Relaxed structures: P-4m2 InGaSb2(100) [zincblende (110)] on R-3 MgPSe3(0001)

5 cells of InGaSb2(100) on 4 of MgPSe3(0001), with [001] along [1-210]; the film is strained by +0.1% and −0.4% in the plane and +0.1% along its normal. The learned potential PET-MAD placed the film on the substrate, for up to three pairs of terminations. DFT then relaxed up to 6 Å on each side of the interface, with the rest of the substrate held and the rest of the film rigid, and the same atoms of each slab alone.

The interface (25 Ga, 25 In, 24 Mg, 24 P, 50 Sb and 72 Se atoms), relaxed in r2SCAN+rVV10:
220
Lattice="6.3918 0 0 0 22.1418 0 0 0 53.76" pbc="T T F"
Se 4.251 0.018 6.551
Se 1.085 1.837 6.55
Se 4.244 3.675 6.551
Se 1.055 5.553 6.551
Se 4.281 7.373 6.55
Se 1.048 9.21 6.551
Se 4.251 11.089 6.551
Se 1.085 12.908 6.55
Se 4.244 14.746 6.551
Se 1.055 16.624 6.551
Se 4.281 18.444 6.55
Se 1.048 20.281 6.551
P 3.195 1.844 7.153
P 6.391 7.38 7.153
P 3.195 12.915 7.153
P 6.391 18.451 7.153
Mg 6.388 0.001 8.275
Mg 6.388 3.691 8.257
Mg 3.192 5.537 8.275
Mg 3.192 9.227 8.257
Mg 6.388 11.072 8.275
Mg 6.388 14.762 8.257
Mg 3.192 16.608 8.275
Mg 3.192 20.298 8.257
P 3.195 1.847 9.367
P 6.391 7.382 9.367
P 3.195 12.918 9.367
P 6.391 18.453 9.367
Se 2.148 0.017 9.972
Se 5.304 1.856 9.975
Se 2.131 3.669 9.972
Se 5.344 5.552 9.972
Se 2.108 7.391 9.975
Se 5.327 9.204 9.972
Se 2.148 11.088 9.972
Se 5.304 12.927 9.975
Se 2.131 14.739 9.972
Se 5.344 16.623 9.972
Se 2.108 18.462 9.975
Se 5.327 20.275 9.972
Se 1.035 1.837 13.259
Se 4.269 3.72 13.259
Se 1.087 5.513 13.259
Se 4.231 7.373 13.259
Se 1.073 9.256 13.259
Se 4.283 11.049 13.259
Se 1.035 12.908 13.259
Se 4.269 14.791 13.259
Se 1.087 16.584 13.259
Se 4.231 18.444 13.259
Se 1.073 20.327 13.259
Se 4.283 22.12 13.259
P 0 0 13.863
P 3.196 5.535 13.863
P 0 11.071 13.863
P 3.196 16.606 13.863
Mg 3.196 1.845 14.946
Mg 0 7.381 14.946
Mg 3.196 12.916 14.946
Mg 0 18.451 14.946
Mg 0 3.69 14.996
Mg 3.196 9.226 14.996
Mg 0 14.761 14.996
Mg 3.196 20.297 14.996
P 0 0 16.079
P 3.196 5.535 16.079
P 0 11.071 16.079
P 3.196 16.606 16.079
Se 2.109 0.022 16.683
Se 5.318 1.815 16.683
Se 2.161 3.698 16.683
Se 5.305 5.557 16.683
Se 2.122 7.351 16.683
Se 5.357 9.234 16.683
Se 2.109 11.093 16.683
Se 5.318 12.886 16.683
Se 2.161 14.769 16.683
Se 5.305 16.628 16.683
Se 2.122 18.422 16.683
Se 5.357 20.305 16.683
Se 1.095 1.891 19.945
Se 1.072 16.574 19.947
Se 1.116 20.285 19.933
Se 4.249 22.137 19.949
Se 4.287 3.684 19.981
Se 1.047 5.538 19.975
Se 4.243 7.402 19.988
Se 1.071 9.216 19.962
Se 4.224 11.062 19.989
Se 1.067 12.927 19.977
Se 4.285 14.745 19.982
Se 4.271 18.472 19.951
P 0.012 3.698 20.564
P 3.174 9.227 20.586
P 0.011 14.755 20.566
P 3.219 20.299 20.559
Mg 0.04 0 21.612
Mg 0.04 18.455 21.636
Mg 3.212 1.842 21.7
Mg 3.186 5.535 21.702
Mg 6.368 7.386 21.694
Mg 6.368 11.068 21.675
Mg 3.186 12.919 21.722
Mg 3.212 16.611 21.68
P 0.023 3.675 22.78
P 3.149 9.226 22.805
P 0.022 14.779 22.782
P 3.223 20.297 22.782
Se 5.355 20.307 23.325
Se 5.391 1.823 23.351
Se 2.116 3.694 23.422
Se 5.341 5.481 23.428
Se 2.091 7.401 23.389
Se 5.266 9.232 23.405
Se 2.079 11.046 23.388
Se 5.352 12.967 23.43
Se 2.115 14.774 23.423
Se 5.377 16.625 23.354
Se 2.17 18.47 23.391
Se 2.158 22.116 23.391
Sb 3.922 2.549 26.7
Sb 3.942 6.973 26.723
Sb 3.941 11.412 26.722
Sb 3.924 15.837 26.702
Sb 3.92 20.264 26.724
In 5.455 0.338 27.383
In 5.462 4.755 27.383
In 5.463 9.193 27.385
In 5.462 13.629 27.382
In 5.455 18.048 27.384
Sb 1.234 0.342 29.109
Ga 2.746 2.557 29.084
Sb 1.238 4.765 29.111
Ga 2.743 6.982 29.09
Sb 1.24 9.195 29.112
Ga 2.743 11.409 29.09
Sb 1.238 13.624 29.111
Ga 2.745 15.833 29.085
Sb 1.234 18.048 29.11
Ga 2.735 20.266 29.097
In 5.884 0.34 31.338
Sb 4.162 2.553 31.349
In 5.885 4.767 31.337
In 5.884 9.196 31.337
In 5.885 13.626 31.337
Sb 4.162 15.839 31.35
In 5.883 18.052 31.338
Sb 4.163 6.981 31.352
Sb 4.163 11.411 31.352
Sb 4.162 20.267 31.352
Sb 1.192 0.338 33.569
Ga 2.683 2.552 33.568
Sb 1.192 4.767 33.569
Ga 2.683 6.98 33.568
Sb 1.192 9.195 33.569
Ga 2.683 11.409 33.568
Sb 1.192 13.623 33.569
Ga 2.683 15.837 33.568
Sb 1.192 18.052 33.569
Ga 2.683 20.265 33.568
In 5.879 0.338 35.795
Sb 4.167 2.554 35.793
In 5.879 4.766 35.795
Sb 4.167 6.982 35.793
In 5.879 9.194 35.795
Sb 4.167 11.41 35.793
In 5.879 13.623 35.795
Sb 4.167 15.839 35.793
In 5.879 18.051 35.795
Sb 4.167 20.267 35.793
Sb 1.192 0.338 38.02
Ga 2.683 2.552 38.019
Sb 1.192 4.767 38.02
Ga 2.683 6.98 38.019
Sb 1.192 9.195 38.02
Ga 2.683 11.409 38.019
Sb 1.192 13.623 38.02
Ga 2.683 15.837 38.019
Sb 1.192 18.052 38.02
Ga 2.683 20.265 38.019
In 5.879 0.338 40.246
Sb 4.167 2.554 40.244
In 5.879 4.766 40.246
Sb 4.167 6.982 40.244
In 5.879 9.194 40.246
Sb 4.167 11.41 40.244
In 5.879 13.623 40.246
Sb 4.167 15.839 40.244
In 5.879 18.051 40.246
Sb 4.167 20.267 40.244
Sb 1.192 0.338 42.471
Ga 2.683 2.552 42.469
Sb 1.192 4.767 42.471
Ga 2.683 6.98 42.469
Sb 1.192 9.195 42.471
Ga 2.683 11.409 42.469
Sb 1.192 13.623 42.471
Ga 2.683 15.837 42.469
Sb 1.192 18.052 42.471
Ga 2.683 20.265 42.469
Sb 4.22 2.55 44.638
Sb 4.22 6.979 44.638
Sb 4.22 11.407 44.638
Sb 4.22 15.835 44.638
Sb 4.22 20.264 44.638
In 5.956 0.338 44.8
In 5.956 4.766 44.8
In 5.956 9.194 44.8
In 5.956 13.623 44.8
In 5.956 18.051 44.8
Ga 2.245 2.549 46.372
Ga 2.245 6.977 46.372
Ga 2.245 11.405 46.372
Ga 2.245 15.834 46.372
Ga 2.245 20.262 46.372
Sb 1.047 0.334 47.23
Sb 1.047 4.763 47.23
Sb 1.047 9.191 47.23
Sb 1.047 13.619 47.23
Sb 1.047 18.048 47.23

The strained slab of P-4m2 InGaSb2(100) [zincblende (110)] alone (25 Ga, 25 In and 50 Sb atoms), relaxed in r2SCAN+rVV10:
100
Lattice="6.3918 0 0 0 22.1418 0 0 0 33.6" pbc="T T F"
Sb 3.916 2.551 6.528
Sb 3.916 6.979 6.528
Sb 3.916 11.408 6.528
Sb 3.916 15.837 6.528
Sb 3.916 20.265 6.528
In 5.417 0.336 7.26
In 5.417 4.765 7.26
In 5.417 9.194 7.26
In 5.417 13.622 7.26
In 5.417 18.051 7.26
Ga 2.717 2.551 8.91
Ga 2.717 6.979 8.91
Ga 2.717 11.408 8.91
Ga 2.717 15.837 8.91
Ga 2.717 20.265 8.91
Sb 1.213 0.337 8.963
Sb 1.213 4.765 8.964
Sb 1.213 9.194 8.964
Sb 1.213 13.622 8.963
Sb 1.213 18.051 8.963
In 5.866 0.338 11.191
Sb 4.142 2.552 11.185
In 5.866 4.767 11.191
Sb 4.142 6.981 11.185
In 5.866 9.195 11.191
Sb 4.142 11.409 11.185
In 5.866 13.624 11.191
Sb 4.142 15.837 11.185
In 5.866 18.052 11.191
Sb 4.142 20.266 11.185
Sb 1.179 0.338 13.414
Ga 2.67 2.551 13.413
Sb 1.179 4.766 13.414
Ga 2.67 6.98 13.413
Sb 1.179 9.194 13.414
Ga 2.67 11.408 13.413
Sb 1.179 13.623 13.414
Ga 2.67 15.837 13.413
Sb 1.179 18.051 13.414
Ga 2.67 20.265 13.413
In 5.866 0.337 15.64
Sb 4.154 2.553 15.638
In 5.866 4.766 15.64
Sb 4.154 6.981 15.638
In 5.866 9.194 15.64
Sb 4.154 11.41 15.638
In 5.866 13.622 15.64
Sb 4.154 15.838 15.638
In 5.866 18.051 15.64
Sb 4.154 20.267 15.638
Sb 1.179 0.338 17.865
Ga 2.67 2.551 17.863
Sb 1.179 4.766 17.865
Ga 2.67 6.98 17.863
Sb 1.179 9.194 17.865
Ga 2.67 11.408 17.863
Sb 1.179 13.623 17.865
Ga 2.67 15.837 17.863
Sb 1.179 18.051 17.865
Ga 2.67 20.265 17.863
In 5.866 0.337 20.091
Sb 4.154 2.553 20.088
In 5.866 4.766 20.091
Sb 4.154 6.981 20.088
In 5.866 9.194 20.091
Sb 4.154 11.41 20.088
In 5.866 13.622 20.091
Sb 4.154 15.838 20.088
In 5.866 18.051 20.091
Sb 4.154 20.267 20.088
Sb 1.179 0.338 22.316
Ga 2.67 2.551 22.314
Sb 1.179 4.766 22.316
Ga 2.67 6.98 22.314
Sb 1.179 9.194 22.316
Ga 2.67 11.408 22.314
Sb 1.179 13.623 22.316
Ga 2.67 15.837 22.314
Sb 1.179 18.051 22.316
Ga 2.67 20.265 22.314
Sb 4.207 2.55 24.483
Sb 4.207 6.978 24.483
Sb 4.207 11.406 24.483
Sb 4.207 15.835 24.483
Sb 4.207 20.263 24.483
In 5.943 0.337 24.645
In 5.943 4.766 24.645
In 5.943 9.194 24.645
In 5.943 13.622 24.645
In 5.943 18.051 24.645
Ga 2.232 2.548 26.217
Ga 2.232 6.977 26.217
Ga 2.232 11.405 26.217
Ga 2.232 15.833 26.217
Ga 2.232 20.262 26.217
Sb 1.034 0.334 27.075
Sb 1.034 4.762 27.075
Sb 1.034 9.19 27.075
Sb 1.034 13.619 27.075
Sb 1.034 18.047 27.075

The interface (25 Ga, 25 In, 24 Mg, 24 P, 50 Sb and 72 Se atoms), relaxed in r2SCAN+rVV10:
220
Lattice="6.3918 0 0 0 22.1418 0 0 0 53.76" pbc="T T F"
Se 4.251 0.018 6.509
Se 1.085 1.837 6.509
Se 4.244 3.675 6.509
Se 1.055 5.553 6.509
Se 4.281 7.373 6.509
Se 1.048 9.21 6.509
Se 4.251 11.089 6.509
Se 1.085 12.908 6.509
Se 4.244 14.746 6.509
Se 1.055 16.624 6.509
Se 4.281 18.444 6.509
Se 1.048 20.281 6.509
P 3.195 1.844 7.111
P 6.391 7.38 7.111
P 3.195 12.915 7.111
P 6.391 18.451 7.111
Mg 6.388 0.001 8.233
Mg 6.388 3.691 8.216
Mg 3.192 5.537 8.233
Mg 3.192 9.227 8.216
Mg 6.388 11.072 8.233
Mg 6.388 14.762 8.216
Mg 3.192 16.608 8.233
Mg 3.192 20.298 8.216
P 3.195 1.847 9.325
P 6.391 7.382 9.325
P 3.195 12.918 9.325
P 6.391 18.453 9.325
Se 2.148 0.017 9.931
Se 5.304 1.856 9.934
Se 2.131 3.669 9.93
Se 5.344 5.552 9.931
Se 2.108 7.391 9.934
Se 5.327 9.204 9.93
Se 2.148 11.088 9.931
Se 5.304 12.927 9.934
Se 2.131 14.739 9.93
Se 5.344 16.623 9.931
Se 2.108 18.462 9.934
Se 5.327 20.275 9.93
Se 1.035 1.837 13.217
Se 4.269 3.72 13.217
Se 1.087 5.513 13.217
Se 4.231 7.373 13.217
Se 1.073 9.256 13.217
Se 4.283 11.049 13.217
Se 1.035 12.908 13.217
Se 4.269 14.791 13.217
Se 1.087 16.584 13.217
Se 4.231 18.444 13.217
Se 1.073 20.327 13.217
Se 4.283 22.12 13.217
P 0 0 13.821
P 3.196 5.535 13.821
P 0 11.071 13.821
P 3.196 16.606 13.821
Mg 3.196 1.845 14.904
Mg 0 7.381 14.904
Mg 3.196 12.916 14.904
Mg 0 18.451 14.904
Mg 0 3.69 14.954
Mg 3.196 9.226 14.954
Mg 0 14.761 14.954
Mg 3.196 20.297 14.954
P 0 0 16.037
P 3.196 5.535 16.037
P 0 11.071 16.037
P 3.196 16.606 16.037
Se 2.109 0.022 16.641
Se 5.318 1.815 16.641
Se 2.161 3.698 16.641
Se 5.305 5.557 16.641
Se 2.122 7.351 16.641
Se 5.357 9.234 16.641
Se 2.109 11.093 16.641
Se 5.318 12.886 16.641
Se 2.161 14.769 16.641
Se 5.305 16.628 16.641
Se 2.122 18.422 16.641
Se 5.357 20.305 16.641
Se 1.07 1.863 19.936
Se 1.064 5.515 19.934
Se 4.252 7.395 19.942
Se 1.085 9.204 19.919
Se 4.228 11.056 19.92
Se 1.04 12.945 19.912
Se 4.242 14.744 19.913
Se 1.006 16.591 19.91
Se 4.232 18.473 19.914
Se 1.062 20.29 19.906
Se 4.217 22.133 19.937
Se 4.285 3.678 19.953
P 0.01 3.686 20.536
P 3.191 9.223 20.535
P 6.354 14.759 20.515
P 3.168 20.294 20.523
Mg 0.01 7.379 21.639
Mg 6.384 11.068 21.605
Mg 3.171 12.917 21.643
Mg 3.158 16.599 21.616
Mg 6.352 18.452 21.624
Mg 6.371 22.134 21.622
Mg 3.188 1.838 21.681
Mg 3.2 5.535 21.667
P 6.361 14.758 22.735
P 3.151 20.279 22.742
P 0.019 3.688 22.753
P 3.188 9.235 22.757
Se 5.311 9.232 23.333
Se 2.115 11.064 23.33
Se 5.327 12.917 23.337
Se 2.086 18.446 23.305
Se 5.265 20.299 23.345
Se 5.355 1.867 23.372
Se 2.117 3.687 23.387
Se 5.363 5.519 23.352
Se 2.142 7.413 23.38
Se 2.068 14.771 23.353
Se 5.297 16.579 23.352
Se 2.089 22.092 23.355
Sb 3.711 1.133 26.713
Sb 3.696 5.552 26.707
Sb 3.716 9.972 26.73
Sb 3.738 14.409 26.708
Sb 3.737 18.843 26.727
Ga 4.902 3.345 27.572
Ga 4.906 7.755 27.575
Ga 4.916 12.191 27.569
Ga 4.924 16.623 27.574
Ga 4.914 21.065 27.576
In 2.205 1.131 29.123
In 2.204 5.556 29.126
In 2.2 9.984 29.128
In 2.214 14.412 29.11
In 2.208 18.842 29.12
Sb 0.478 3.344 29.324
Sb 0.479 7.766 29.329
Sb 0.485 12.201 29.327
Sb 0.492 16.625 29.33
Sb 0.487 21.059 29.329
Sb 3.841 1.128 31.442
Sb 3.84 5.555 31.443
Sb 3.84 9.985 31.443
Sb 3.84 14.412 31.439
Sb 3.841 18.841 31.442
Ga 5.34 3.342 31.518
Ga 5.338 7.77 31.52
Ga 5.34 12.2 31.517
Ga 5.341 16.626 31.517
Ga 5.34 21.055 31.518
In 2.166 1.126 33.709
Sb 0.453 3.342 33.706
In 2.166 5.554 33.709
Sb 0.453 7.77 33.706
In 2.166 9.983 33.709
Sb 0.453 12.198 33.706
In 2.166 14.411 33.709
Sb 0.453 16.627 33.706
In 2.166 18.839 33.709
Sb 0.453 21.055 33.706
Sb 3.871 1.127 35.934
Ga 5.361 3.34 35.932
Sb 3.871 5.555 35.934
Ga 5.361 7.769 35.932
Sb 3.871 9.983 35.934
Ga 5.361 12.197 35.932
Sb 3.871 14.412 35.934
Ga 5.361 16.625 35.932
Sb 3.871 18.84 35.934
Ga 5.361 21.054 35.932
In 2.166 1.126 38.16
Sb 0.453 3.342 38.157
In 2.166 5.554 38.16
Sb 0.453 7.77 38.157
In 2.166 9.983 38.16
Sb 0.453 12.198 38.157
In 2.166 14.411 38.16
Sb 0.453 16.627 38.157
In 2.166 18.839 38.16
Sb 0.453 21.055 38.157
Sb 3.871 1.127 40.384
Ga 5.361 3.34 40.383
Sb 3.871 5.555 40.384
Ga 5.361 7.769 40.383
Sb 3.871 9.983 40.384
Ga 5.361 12.197 40.383
Sb 3.871 14.412 40.384
Ga 5.361 16.625 40.383
Sb 3.871 18.84 40.384
Ga 5.361 21.054 40.383
In 2.166 1.126 42.61
Sb 0.453 3.342 42.608
In 2.166 5.554 42.61
Sb 0.453 7.77 42.608
In 2.166 9.983 42.61
Sb 0.453 12.198 42.608
In 2.166 14.411 42.61
Sb 0.453 16.627 42.608
In 2.166 18.839 42.61
Sb 0.453 21.055 42.608
Sb 3.915 1.124 44.831
Sb 3.915 5.553 44.831
Sb 3.915 9.981 44.831
Sb 3.915 14.409 44.831
Sb 3.915 18.838 44.831
Ga 5.415 3.339 44.888
Ga 5.415 7.767 44.888
Ga 5.415 12.195 44.888
Ga 5.415 16.624 44.888
Ga 5.415 21.052 44.888
In 1.712 1.123 46.52
In 1.712 5.551 46.52
In 1.712 9.98 46.52
In 1.712 14.408 46.52
In 1.712 18.836 46.52
Sb 0.233 3.336 47.274
Sb 0.233 7.764 47.274
Sb 0.233 12.193 47.274
Sb 0.233 16.621 47.274
Sb 0.233 21.049 47.274

The strained slab of P-4m2 InGaSb2(100) [zincblende (110)] alone (25 Ga, 25 In and 50 Sb atoms), relaxed in r2SCAN+rVV10:
100
Lattice="6.3918 0 0 0 22.1418 0 0 0 33.6" pbc="T T F"
Sb 3.694 1.125 6.511
Sb 3.697 5.555 6.512
Sb 3.697 9.984 6.511
Sb 3.695 14.413 6.511
Sb 3.694 18.84 6.51
Ga 4.88 3.339 7.39
Ga 4.882 7.769 7.388
Ga 4.881 12.199 7.388
Ga 4.881 16.627 7.388
Ga 4.881 21.053 7.387
In 2.187 1.128 8.928
In 2.188 5.556 8.928
In 2.188 9.986 8.927
In 2.187 14.414 8.927
In 2.187 18.841 8.927
Sb 0.463 3.342 9.14
Sb 0.463 7.771 9.14
Sb 0.463 12.2 9.14
Sb 0.462 16.628 9.14
Sb 0.462 21.055 9.139
Sb 3.826 1.127 11.25
Sb 3.826 5.556 11.25
Sb 3.826 9.985 11.249
Sb 3.826 14.413 11.249
Sb 3.825 18.841 11.249
Ga 5.325 3.342 11.333
Ga 5.326 7.771 11.333
Ga 5.326 12.199 11.333
Ga 5.325 16.627 11.333
Ga 5.326 21.055 11.333
In 2.154 1.127 13.52
Sb 0.441 3.343 13.518
In 2.154 5.555 13.52
Sb 0.441 7.771 13.518
In 2.154 9.984 13.52
Sb 0.441 12.2 13.518
In 2.154 14.412 13.52
Sb 0.441 16.628 13.518
In 2.154 18.84 13.52
Sb 0.441 21.056 13.518
Sb 3.858 1.127 15.745
Ga 5.349 3.341 15.743
Sb 3.858 5.556 15.745
Ga 5.349 7.77 15.743
Sb 3.858 9.984 15.745
Ga 5.349 12.198 15.743
Sb 3.858 14.412 15.745
Ga 5.349 16.626 15.743
Sb 3.858 18.841 15.745
Ga 5.349 21.055 15.743
In 2.154 1.127 17.971
Sb 0.441 3.343 17.968
In 2.154 5.555 17.971
Sb 0.441 7.771 17.968
In 2.154 9.984 17.971
Sb 0.441 12.2 17.968
In 2.154 14.412 17.971
Sb 0.441 16.628 17.968
In 2.154 18.84 17.971
Sb 0.441 21.056 17.968
Sb 3.858 1.127 20.195
Ga 5.349 3.341 20.194
Sb 3.858 5.556 20.195
Ga 5.349 7.77 20.194
Sb 3.858 9.984 20.195
Ga 5.349 12.198 20.194
Sb 3.858 14.412 20.195
Ga 5.349 16.626 20.194
Sb 3.858 18.841 20.195
Ga 5.349 21.055 20.194
In 2.154 1.127 22.421
Sb 0.441 3.343 22.419
In 2.154 5.555 22.421
Sb 0.441 7.771 22.419
In 2.154 9.984 22.421
Sb 0.441 12.2 22.419
In 2.154 14.412 22.421
Sb 0.441 16.628 22.419
In 2.154 18.84 22.421
Sb 0.441 21.056 22.419
Sb 3.903 1.125 24.642
Sb 3.903 5.554 24.642
Sb 3.903 9.982 24.642
Sb 3.903 14.41 24.642
Sb 3.903 18.839 24.642
Ga 5.403 3.34 24.699
Ga 5.403 7.768 24.699
Ga 5.403 12.196 24.699
Ga 5.403 16.625 24.699
Ga 5.403 21.053 24.699
In 1.7 1.124 26.331
In 1.7 5.552 26.331
In 1.7 9.981 26.331
In 1.7 14.409 26.331
In 1.7 18.837 26.331
Sb 0.22 3.337 27.085
Sb 0.22 7.765 27.085
Sb 0.22 12.194 27.085
Sb 0.22 16.622 27.085
Sb 0.22 21.05 27.085
